Relaxed structures from a DFT study of interstitial H near the interface of amorphous HfO2 on amorphous In3GaZn2O8

They can include metastable forms and reference structures, such as a clean host or a free molecule. Learned potentials proposed many of the starting structures, and made any amorphous part.

A periodic cell (Ga10HHf40In30O160Zn20, charge +1), relaxed in r2SCAN:
261
Lattice="11 0 0 0 11 0 0 0 26.6804" pbc="T T T"
O 7.913 0.944 0
O 4.328 5.705 0.337
In 1.718 9.215 0.251
O 5.028 0.021 0.518
O 3.463 8.234 0.728
Ga 0.858 4.034 0.798
In 9.641 1.815 0.946
O 10.553 5.384 0.947
Zn 5.088 1.892 1.037
O 0.38 7.797 1.147
O 6.989 5.283 1.44
Zn 6.907 7.379 1.423
O 7.449 9.621 1.459
O 8.854 7.308 1.592
In 1.966 0.933 1.848
In 9.628 9.368 1.787
In 4.863 9.482 1.926
O 0.723 10.232 1.91
O 0.598 2.554 1.989
O 1.931 4.999 2.075
In 3.651 6.484 2.116
Zn 7.232 0.42 2.184
In 8.872 5.25 2.34
O 3.573 2.188 2.376
Ga 0.717 6.441 2.408
O 9.245 0.395 2.472
O 6.387 2.268 2.515
Zn 5.896 4.12 2.47
O 9.126 3.187 2.77
O 5.382 7.59 2.762
O 3.15 10.436 2.934
Zn 3.014 3.776 3.342
O 2.104 7.336 3.284
O 4.571 5.008 3.501
O 5.824 10.682 3.468
Zn 4.341 0.896 3.73
O 10.516 5.875 3.686
In 1.554 9.264 3.693
O 10.262 9.084 3.883
Zn 7.706 2.425 3.96
In 10.936 3.404 4.008
O 7.875 5.629 4.244
In 9.932 0.124 4.49
O 0.574 1.355 4.58
In 5.776 6.583 4.66
In 9.245 7.363 4.67
O 7.985 0.704 4.932
O 1.879 3.798 4.949
O 7.289 8.094 4.901
In 6.629 9.955 5.269
O 3.75 1.495 5.411
O 7.047 3.101 5.679
O 9.78 3.752 5.678
O 3.839 6.937 5.673
O 1.804 9.254 5.747
Ga 8.049 4.67 5.872
In 1.867 1.86 6.169
In 2.63 5.335 6.258
O 4.73 9.742 6.275
O 6.253 5.494 6.369
Ga 3.344 8.504 6.503
O 9.912 7.899 6.554
O 10.051 10.724 6.639
H 9.156 10.306 6.831
Ga 4.286 0.44 6.863
Zn 5.469 3.564 6.861
In 7.64 1.446 6.963
Zn 0.364 9.113 7.012
O 7.499 10.328 7.168
O 5.602 1.558 7.445
O 3.736 4.111 7.482
O 8.732 5.343 7.494
O 1.011 5.577 7.474
In 10.527 4.063 7.697
O 2.724 0.471 7.792
O 0.815 2.321 7.918
Ga 9.108 7.087 7.952
O 9.083 2.341 8.098
Zn 6.382 6.064 8.178
O 2.834 8.144 8.242
In 10.409 0.651 8.588
O 7.506 7.602 8.746
O 6.313 4.07 8.789
O 0.549 9.822 8.833
Zn 1.454 6.768 8.995
In 7.036 9.734 9.106
O 10.392 7.051 9.276
Zn 5.419 1.334 9.446
Zn 2.134 1.992 9.369
In 4.303 4.476 9.548
In 2.684 9.878 9.461
O 4.94 10.399 9.559
O 7.29 1.136 9.69
O 9.094 10.043 9.712
In 8.004 3.373 9.755
O 10.036 4.27 9.806
O 5.266 6.429 9.811
O 3.993 2.466 9.898
O 2.645 5.67 10.215
Ga 10.525 8.829 10.257
O 10.455 1.233 10.541
O 2.311 0.491 10.709
O 1.299 8.02 10.697
Ga 9.79 5.94 10.786
In 7.003 7.093 10.998
In 3.76 7.217 11.095
O 6.625 9.124 11.149
O 1.646 2.994 11.177
O 7.992 5.279 11.155
In 8.559 0.567 11.253
O 9.152 7.687 11.335
In 10.598 3.063 11.617
O 3.52 9.179 11.563
Ga 5.128 10.147 11.564
O 8.477 2.702 11.748
Zn 0.796 0.408 11.879
In 3.561 1.954 11.943
O 4.048 4.104 12.085
In 2.024 4.82 12.103
O 10.814 9.721 12.08
O 5.422 0.909 12.214
O 10.861 5.262 12.176
O 5.394 6.792 12.529
In 1.347 8.363 12.779
Zn 8.041 4.231 12.894
O 8.068 10.708 13.038
In 9.139 8.812 13.112
O 10.797 1.529 13.158
O 2.596 6.616 13.172
Ga 4.98 5.132 13.258
O 2.572 0.993 13.54
O 5.193 9.871 13.659
O 6.389 4.112 13.786
O 1.216 3.942 13.948
O 10.714 7.52 13.873
Zn 5.868 8.068 13.985
O 7.72 7.715 14.066
Hf 6.357 0.432 14.216
Zn 3.369 10.385 14.336
O 9.194 4.601 14.403
Hf 10.967 5.605 14.383
Zn 9.769 0.727 14.684
Hf 1.168 2.048 14.697
O 2.236 8.782 14.675
O 4.313 5.315 14.995
O 5.19 1.939 15.077
Hf 3.137 7.007 15.35
O 8.07 0.441 15.399
O 0.475 10.956 15.377
Zn 8.278 6.726 15.565
O 10.422 2.438 15.67
O 4.896 7.994 15.67
Hf 5.812 3.907 15.761
O 1.483 5.929 15.832
O 2.458 2.396 16.221
O 5.846 10.771 16.171
O 9.991 5.965 16.257
O 3.105 10.738 16.286
O 7.475 2.81 16.371
Hf 9.241 3.878 16.429
O 6.95 5.455 16.379
Hf 1.355 9.749 16.663
Hf 4.338 1.218 16.842
O 7.639 7.952 17.048
Hf 5.812 8.948 17.203
Hf 7.787 0.927 17.323
O 4.661 3.414 17.341
O 2.51 7.839 17.291
O 10.802 8.298 17.371
O 0.133 4.122 17.591
Hf 0.644 6.427 17.659
O 9.482 10.691 17.658
Hf 2.014 3.324 17.913
O 8.619 4.654 18.22
O 5.94 1.281 18.312
O 9.234 2.085 18.254
Hf 7.069 6.029 18.349
Hf 9.042 8.815 18.332
O 5.302 7.392 18.421
O 4.49 9.91 18.528
O 7.226 10.038 18.524
O 1.289 10.677 18.471
O 3.358 1.888 18.672
O 2.186 5.19 18.718
O 0.886 2.143 19.124
Hf 10.481 0.567 19.23
Hf 3.591 8.151 19.348
Hf 5.238 3.003 19.434
Hf 10.046 3.682 19.431
O 5.979 4.822 19.358
O 10.675 5.874 19.506
O 8.342 7.194 19.491
O 1.475 7.719 19.734
O 10.011 9.487 19.998
Hf 5.909 10.708 20.043
Hf 2.503 0.667 20.08
O 6.821 2.425 20.506
Hf 1.524 5.78 20.638
O 4.516 1.039 20.725
O 9.819 1.944 20.714
O 8.716 4.5 20.743
O 3.619 6.593 20.656
O 2.719 9.7 20.729
O 5.097 9.045 20.915
O 0.639 0.184 21.003
O 0.488 3.992 21.04
O 4.279 3.686 21.13
Hf 9.294 6.348 21.135
Hf 0.703 9.072 21.187
O 7.338 10.662 21.401
O 2.3 1.92 21.713
O 0.1 6.976 21.888
Hf 7.494 3.462 21.992
Hf 0.319 2.142 22.071
O 8.027 7.605 22.099
Hf 4.4 5.486 22.196
O 6.414 5.183 22.392
O 2.264 5.627 22.532
Hf 4.15 2.146 22.638
Hf 3.911 9.118 22.578
Hf 8.203 9.519 22.673
O 1.964 8.553 22.82
O 10.218 9.398 22.799
O 4.195 0.021 23.108
O 8.865 5.359 23.099
O 6.19 2.346 23.264
O 8.889 2.601 23.299
O 4.804 7.349 23.277
O 4.035 4.051 23.615
O 0.606 0.662 23.719
O 0.434 3.242 23.822
Hf 7.263 6.565 23.8
Hf 1.353 6.853 23.817
O 7.278 8.623 24.28
O 8.612 10.905 24.28
O 3.217 1.835 24.557
Hf 9.725 4.195 24.552
Hf 7.514 1.702 24.695
Hf 10.516 10.238 24.684
O 6.14 0.165 24.933
O 10.937 5.894 24.913
O 3.75 9.18 24.857
O 5.765 5.784 25.013
O 2.802 6.282 25.056
Hf 4.134 0.104 25.238
O 0.589 8.484 25.239
Hf 1.175 1.894 25.25
O 8.077 3.482 25.539
O 8.407 6.237 25.513
Hf 3.864 4.286 25.587
Hf 4.484 7.358 25.582
Hf 7.3 9.858 26.065
O 10.844 0.567 26.198
O 10.632 3.123 26.233
O 9.306 9.123 26.215
O 5.333 3.125 26.291
O 2.198 3.461 26.337
Zn 6.777 4.679 26.307
Hf 10.036 7.089 26.353
O 2.376 0.27 26.468
O 6.019 8.292 26.578

A periodic cell (Ga10HHf40In30O160Zn20, charge +1), relaxed in r2SCAN:
261
Lattice="11 0 0 0 11 0 0 0 26.6804" pbc="T T T"
O 7.91 0.93 0.003
O 4.312 5.703 0.337
In 1.706 9.228 0.281
O 5.048 0.003 0.542
O 3.449 8.221 0.749
Ga 0.836 4.043 0.755
O 10.529 5.37 0.941
In 9.637 1.783 0.952
Zn 5.027 1.88 1.084
O 0.388 7.759 1.158
O 6.965 5.26 1.409
Zn 6.883 7.341 1.406
O 7.423 9.6 1.478
O 8.836 7.289 1.553
In 9.594 9.315 1.846
O 0.558 2.571 1.907
In 4.858 9.464 1.947
In 1.864 0.914 2.025
O 0.686 10.167 1.956
O 1.912 4.972 2.063
In 3.644 6.456 2.126
Zn 7.21 0.408 2.166
In 8.853 5.236 2.304
O 3.543 2.136 2.426
Ga 0.701 6.406 2.422
O 9.233 0.355 2.495
O 6.388 2.247 2.525
Zn 5.93 4.108 2.514
O 9.122 3.168 2.763
O 5.381 7.569 2.775
O 3.137 10.368 2.965
O 2.099 7.256 3.334
Zn 3.005 3.744 3.357
O 4.565 4.98 3.518
O 5.817 10.676 3.511
O 10.475 5.862 3.703
In 1.552 9.181 3.712
Zn 4.291 0.838 3.792
Zn 7.736 2.351 3.949
In 10.962 3.388 3.946
O 10.256 8.996 3.971
O 7.783 5.55 4.136
O 0.726 1.281 4.209
In 10.01 0.099 4.505
In 5.803 6.541 4.658
In 9.259 7.264 4.843
O 1.839 3.788 4.922
O 8.055 0.645 4.962
O 7.322 8.046 4.964
In 6.655 9.925 5.279
O 3.585 1.407 5.444
O 7.068 3.06 5.668
O 9.777 3.602 5.652
O 3.931 6.886 5.735
Ga 8.084 4.636 5.754
O 1.873 9.134 5.76
In 1.611 1.495 6.15
In 2.671 5.254 6.21
O 4.778 9.73 6.331
O 6.394 5.478 6.395
O 10.773 0.204 6.512
Ga 3.422 8.451 6.551
O 9.17 5.905 6.703
O 9.647 8.576 6.761
Ga 4.264 0.44 6.869
In 7.696 1.401 6.949
Zn 5.546 3.557 6.892
H 8.954 9.308 6.861
Zn 0.517 9.409 7.048
O 7.612 10.264 7.177
O 5.636 1.52 7.413
O 1.063 5.648 7.411
O 3.861 4.212 7.504
In 10.613 4.112 7.587
O 2.722 0.398 7.837
O 0.898 2.42 7.917
Ga 9.102 7.232 7.963
O 9.084 2.402 8.069
Zn 6.263 6.131 8.154
O 2.896 8.156 8.3
In 10.413 0.716 8.554
O 6.375 4.117 8.789
O 7.489 7.568 8.758
O 0.578 9.88 8.922
Zn 1.495 6.789 8.963
In 7.051 9.756 9.128
O 10.42 7.111 9.212
Zn 5.445 1.343 9.428
Zn 2.16 2.027 9.355
In 2.725 9.904 9.497
O 9.96 4.394 9.632
In 4.331 4.487 9.572
O 4.987 10.415 9.582
O 7.32 1.152 9.684
O 9.105 10.065 9.705
In 8.02 3.358 9.757
O 5.258 6.456 9.819
O 4.027 2.475 9.891
O 2.65 5.669 10.203
Ga 10.555 8.86 10.256
O 10.463 1.279 10.513
O 2.341 0.532 10.726
Ga 9.787 5.97 10.74
O 1.306 7.992 10.721
In 6.989 7.085 11.024
In 3.725 7.236 11.088
O 1.645 3.019 11.153
O 8.001 5.294 11.173
O 6.651 9.12 11.166
In 8.594 0.579 11.257
O 9.171 7.703 11.291
In 10.614 3.081 11.629
O 3.535 9.203 11.558
Ga 5.157 10.153 11.586
O 8.509 2.726 11.74
Zn 0.807 0.425 11.858
In 3.579 1.959 11.943
O 4.052 4.11 12.075
In 2.026 4.833 12.091
O 10.845 5.247 12.119
O 10.817 9.738 12.071
O 5.446 0.921 12.223
O 5.365 6.799 12.527
In 1.333 8.369 12.791
Zn 8.035 4.252 12.892
O 8.084 10.718 13.036
O 10.799 1.522 13.144
In 9.126 8.811 13.085
O 2.58 6.615 13.172
Ga 4.972 5.137 13.261
O 2.584 1.006 13.544
O 5.2 9.875 13.66
O 6.382 4.114 13.781
O 10.693 7.513 13.848
O 1.194 3.937 13.919
O 7.713 7.687 14.028
Zn 5.863 8.066 13.99
Hf 6.359 0.441 14.228
Zn 3.369 10.391 14.34
O 9.201 4.587 14.392
Hf 10.96 5.603 14.373
Zn 9.771 0.716 14.682
Hf 1.165 2.043 14.695
O 2.236 8.785 14.67
O 4.304 5.314 14.997
O 5.185 1.939 15.078
O 8.071 0.435 15.401
Hf 3.128 7.008 15.354
O 0.479 10.954 15.371
Zn 8.27 6.733 15.558
O 10.418 2.43 15.662
O 4.89 7.995 15.668
Hf 5.808 3.906 15.763
O 1.471 5.924 15.818
O 2.451 2.4 16.217
O 9.985 5.963 16.24
O 5.842 10.773 16.174
O 3.102 10.737 16.288
O 7.47 2.807 16.364
Hf 9.239 3.874 16.424
O 6.945 5.457 16.371
Hf 1.353 9.747 16.673
Hf 4.335 1.218 16.849
O 7.635 7.956 17.037
Hf 5.805 8.947 17.208
Hf 7.783 0.925 17.328
O 4.657 3.409 17.339
O 2.494 7.836 17.277
O 10.794 8.295 17.37
O 0.128 4.12 17.583
Hf 0.639 6.422 17.655
O 9.476 10.689 17.661
Hf 2.008 3.321 17.914
O 9.227 2.086 18.25
O 8.617 4.656 18.208
O 5.936 1.278 18.316
Hf 7.066 6.025 18.346
Hf 9.036 8.812 18.334
O 5.299 7.391 18.422
O 4.484 9.906 18.531
O 7.219 10.033 18.525
O 1.283 10.674 18.473
O 3.352 1.883 18.674
O 2.178 5.188 18.71
O 0.879 2.14 19.12
Hf 10.475 0.566 19.236
O 5.974 4.817 19.348
Hf 5.234 3 19.443
Hf 10.041 3.68 19.43
Hf 3.597 8.149 19.374
O 10.67 5.873 19.5
O 8.334 7.192 19.489
O 1.48 7.718 19.738
O 10.006 9.483 19.998
Hf 5.898 10.701 20.048
Hf 2.494 0.666 20.089
O 6.815 2.423 20.51
Hf 1.518 5.776 20.639
O 4.506 1.028 20.732
O 9.813 1.943 20.71
O 8.7 4.496 20.728
O 3.618 6.575 20.655
O 2.709 9.702 20.74
O 5.077 9.034 20.916
O 0.627 0.18 21.007
O 0.478 3.989 21.036
O 4.272 3.678 21.135
Hf 9.285 6.34 21.137
Hf 0.695 9.068 21.194
O 7.325 10.647 21.405
O 2.289 1.915 21.72
O 0.093 6.971 21.882
Hf 7.492 3.46 21.999
Hf 0.307 2.137 22.084
O 8.019 7.594 22.102
Hf 4.389 5.477 22.209
O 6.403 5.174 22.397
O 2.253 5.623 22.533
Hf 3.897 9.12 22.597
Hf 4.141 2.131 22.653
Hf 8.195 9.507 22.679
O 1.952 8.551 22.828
O 10.21 9.385 22.803
O 4.189 0.016 23.129
O 8.854 5.34 23.084
O 6.185 2.334 23.262
O 8.891 2.583 23.288
O 4.785 7.349 23.282
O 4.024 4.034 23.618
O 0.592 0.653 23.733
O 0.433 3.232 23.821
Hf 7.257 6.554 23.809
Hf 1.341 6.846 23.823
O 7.267 8.614 24.282
O 8.604 10.891 24.282
Hf 9.718 4.181 24.548
O 3.202 1.817 24.57
Hf 7.508 1.68 24.69
Hf 10.505 10.221 24.697
O 6.127 0.155 24.945
O 10.93 5.881 24.912
O 3.732 9.179 24.875
O 5.747 5.773 25.012
O 2.791 6.275 25.053
Hf 4.119 0.099 25.278
Hf 1.167 1.87 25.274
O 0.581 8.474 25.256
O 8.043 3.475 25.506
O 8.409 6.231 25.497
Hf 3.849 4.283 25.588
Hf 4.466 7.353 25.593
Hf 7.288 9.846 26.077
O 10.841 0.535 26.213
O 10.594 3.1 26.205
O 9.292 9.117 26.225
O 5.287 3.102 26.323
O 2.166 3.485 26.295
Zn 6.735 4.634 26.297
Hf 10.03 7.093 26.352
O 2.373 0.279 26.533
O 6.01 8.276 26.575

A periodic cell (Ga10HHf40In30O160Zn20, charge +1), relaxed in r2SCAN:
261
Lattice="11 0 0 0 11 0 0 0 26.6804" pbc="T T T"
O 5.231 3.346 -0.002
In 1.694 9.271 0.248
O 4.321 5.837 0.331
O 5.044 10.998 0.489
Ga 0.801 4.11 0.728
O 3.458 8.321 0.714
In 9.596 1.862 0.949
O 10.453 5.402 0.93
Zn 4.97 1.799 1.105
O 0.406 7.774 1.095
O 7.017 5.396 1.402
Zn 6.906 7.46 1.403
O 7.383 9.695 1.46
O 8.853 7.386 1.624
In 9.574 9.431 1.792
O 0.54 2.626 1.9
O 0.656 10.216 1.881
In 1.826 0.955 1.99
Zn 5.72 4.116 1.983
O 1.899 5.07 1.976
In 4.822 9.545 1.968
In 3.578 6.571 2.09
Zn 7.181 0.479 2.23
O 3.506 2.15 2.44
In 8.834 5.264 2.377
Ga 0.671 6.462 2.4
O 9.191 0.44 2.483
O 6.376 2.305 2.478
O 5.345 7.645 2.708
O 9.098 3.212 2.829
O 3.085 10.425 2.946
Zn 3.03 3.836 3.26
O 4.618 5.024 3.328
O 2.043 7.365 3.288
O 5.751 10.753 3.528
O 10.457 5.941 3.683
In 1.479 9.276 3.705
Zn 4.19 0.872 3.856
O 10.23 9.149 3.903
Zn 7.562 2.521 3.98
In 0.014 3.348 3.952
O 0.687 1.239 4.249
O 7.856 5.604 4.324
In 9.875 0.189 4.517
In 5.723 6.535 4.492
In 9.221 7.426 4.641
O 1.864 3.944 4.759
O 7.264 8.133 4.76
O 7.938 0.794 4.973
In 6.614 9.97 5.285
O 3.493 1.333 5.54
O 3.777 6.885 5.536
O 9.888 3.583 5.666
O 7.005 3.252 5.79
Ga 8.303 4.581 5.825
O 1.833 9.321 5.759
In 1.527 1.059 6.228
In 2.597 5.259 6.187
O 4.735 9.658 6.295
H 6.905 7.088 6.412
O 10.612 0.017 6.51
O 6.394 6.262 6.486
Ga 3.341 8.416 6.471
O 9.873 7.886 6.556
Ga 4.244 0.332 6.92
In 7.636 1.398 7.015
Zn 5.445 3.418 6.971
Zn 0.287 9.141 6.96
O 7.452 10.306 7.184
O 5.567 1.49 7.421
O 3.956 4.411 7.48
O 8.822 5.254 7.461
O 1.037 5.477 7.487
In 10.632 3.924 7.723
O 2.725 0.231 7.914
O 0.88 2.197 7.919
Ga 9.175 6.992 7.968
O 9.104 2.309 8.088
O 2.843 8.043 8.212
Zn 6.379 5.98 8.367
In 10.324 0.541 8.573
O 6.339 4.046 8.79
O 7.587 7.505 8.809
O 0.488 9.718 8.841
Zn 1.497 6.698 8.97
In 7.039 9.602 9.086
O 10.449 6.977 9.299
Zn 2.136 1.861 9.36
Zn 5.421 1.246 9.468
In 2.634 9.721 9.525
In 4.291 4.443 9.606
O 4.997 10.321 9.581
O 7.301 1.204 9.678
O 9.053 10.006 9.727
O 3.991 2.414 9.849
In 8.036 3.334 9.765
O 10.062 4.21 9.815
O 5.289 6.369 9.951
O 2.639 5.631 10.252
Ga 10.519 8.773 10.259
O 10.44 1.174 10.524
O 2.33 0.404 10.736
O 1.369 8.028 10.696
Ga 9.82 5.882 10.798
In 7.039 7.051 11.116
In 8.528 0.533 11.246
O 1.669 2.925 11.19
O 8.022 5.231 11.174
In 3.76 7.154 11.188
O 6.677 9.08 11.184
O 9.201 7.639 11.351
In 10.616 2.999 11.611
O 3.567 9.132 11.609
Ga 5.169 10.095 11.576
O 8.499 2.66 11.774
Zn 0.785 0.365 11.858
In 3.566 1.89 11.924
O 4.076 4.058 12.072
In 2.034 4.752 12.125
O 10.821 9.675 12.072
O 5.446 0.873 12.199
O 10.881 5.21 12.19
O 5.409 6.755 12.605
In 1.359 8.339 12.79
Zn 8.066 4.177 12.918
In 9.161 8.793 13.121
O 8.093 10.69 13.055
O 10.831 1.487 13.16
O 2.602 6.573 13.174
Ga 4.995 5.075 13.274
O 2.617 0.973 13.565
O 5.233 9.851 13.683
O 6.407 4.066 13.802
O 10.735 7.49 13.88
O 1.241 3.908 13.97
O 7.744 7.657 14.037
Zn 5.896 8.048 14.032
Hf 6.374 0.426 14.229
Zn 3.399 10.354 14.34
O 9.212 4.575 14.419
Hf 10.988 5.575 14.391
Zn 9.784 0.706 14.683
Hf 1.194 2.006 14.704
O 2.263 8.754 14.672
O 4.317 5.28 15.003
O 5.2 1.925 15.095
O 8.084 0.44 15.405
Hf 3.154 6.983 15.36
O 0.49 10.925 15.378
Zn 8.296 6.704 15.569
O 10.444 2.411 15.673
O 4.906 7.973 15.694
Hf 5.822 3.892 15.781
O 1.501 5.907 15.84
O 2.472 2.367 16.235
O 5.865 10.766 16.184
O 10.009 5.95 16.259
O 3.123 10.714 16.287
O 7.488 2.805 16.384
Hf 9.267 3.853 16.439
O 6.944 5.458 16.38
Hf 1.375 9.733 16.678
Hf 4.344 1.201 16.855
O 7.655 7.956 17.034
Hf 5.826 8.946 17.216
Hf 7.798 0.924 17.33
O 2.518 7.827 17.292
O 4.657 3.41 17.352
O 10.813 8.292 17.374
O 0.151 4.115 17.596
Hf 0.657 6.421 17.662
O 9.492 10.693 17.661
Hf 2.035 3.323 17.914
O 9.254 2.09 18.244
O 8.632 4.653 18.218
O 5.951 1.283 18.324
Hf 7.08 6.025 18.347
Hf 9.053 8.815 18.329
O 5.318 7.399 18.44
O 4.497 9.917 18.528
O 7.237 10.034 18.529
O 1.301 10.673 18.476
O 3.37 1.884 18.682
O 2.199 5.189 18.727
O 0.908 2.143 19.128
Hf 10.497 0.572 19.228
O 5.983 4.823 19.347
Hf 5.237 3.007 19.446
Hf 10.059 3.686 19.434
Hf 3.607 8.157 19.362
O 10.688 5.88 19.506
O 8.354 7.196 19.48
O 1.49 7.726 19.739
O 10.013 9.491 20.002
Hf 5.913 10.723 20.04
Hf 2.511 0.682 20.097
O 6.833 2.455 20.504
Hf 1.534 5.787 20.643
O 4.528 1.059 20.736
O 9.834 1.947 20.7
O 8.73 4.514 20.741
O 3.626 6.602 20.672
O 2.73 9.713 20.733
O 5.105 9.062 20.916
O 0.647 0.192 21.009
O 0.494 3.999 21.041
Hf 9.301 6.364 21.133
O 4.289 3.707 21.152
Hf 0.712 9.083 21.188
O 7.352 10.705 21.382
O 2.306 1.937 21.726
O 0.103 6.987 21.888
Hf 7.484 3.507 21.985
Hf 0.319 2.154 22.078
O 8.028 7.638 22.069
Hf 4.391 5.504 22.227
O 6.408 5.23 22.368
O 2.256 5.635 22.545
Hf 3.91 9.145 22.576
Hf 8.227 9.549 22.636
Hf 4.152 2.17 22.658
O 1.969 8.558 22.814
O 10.239 9.419 22.794
O 4.181 0.047 23.111
O 8.846 5.403 23.092
O 8.917 2.628 23.248
O 6.197 2.382 23.259
O 4.826 7.389 23.273
O 0.623 0.688 23.734
O 4.056 4.065 23.654
O 0.444 3.266 23.813
Hf 7.232 6.632 23.768
Hf 1.339 6.875 23.821
O 7.274 8.69 24.234
O 8.623 10.934 24.239
Hf 9.735 4.213 24.512
Hf 7.553 1.71 24.645
O 3.241 1.864 24.59
Hf 10.513 10.268 24.686
O 3.713 9.208 24.838
O 6.123 0.232 24.919
O 10.913 5.925 24.916
O 5.736 5.81 24.989
O 2.801 6.306 25.046
Hf 4.109 0.12 25.243
O 0.571 8.517 25.229
Hf 1.177 1.914 25.277
O 8.033 3.524 25.458
O 8.36 6.314 25.498
Hf 3.85 4.38 25.621
Hf 4.479 7.42 25.585
Hf 7.276 9.917 26.053
O 10.831 0.595 26.2
O 10.582 3.147 26.191
Zn 6.904 4.855 26.241
O 9.279 9.171 26.218
O 2.152 3.553 26.276
Hf 10.011 7.134 26.359
O 2.371 0.331 26.507
O 6.047 8.316 26.516
O 7.922 0.989 26.625
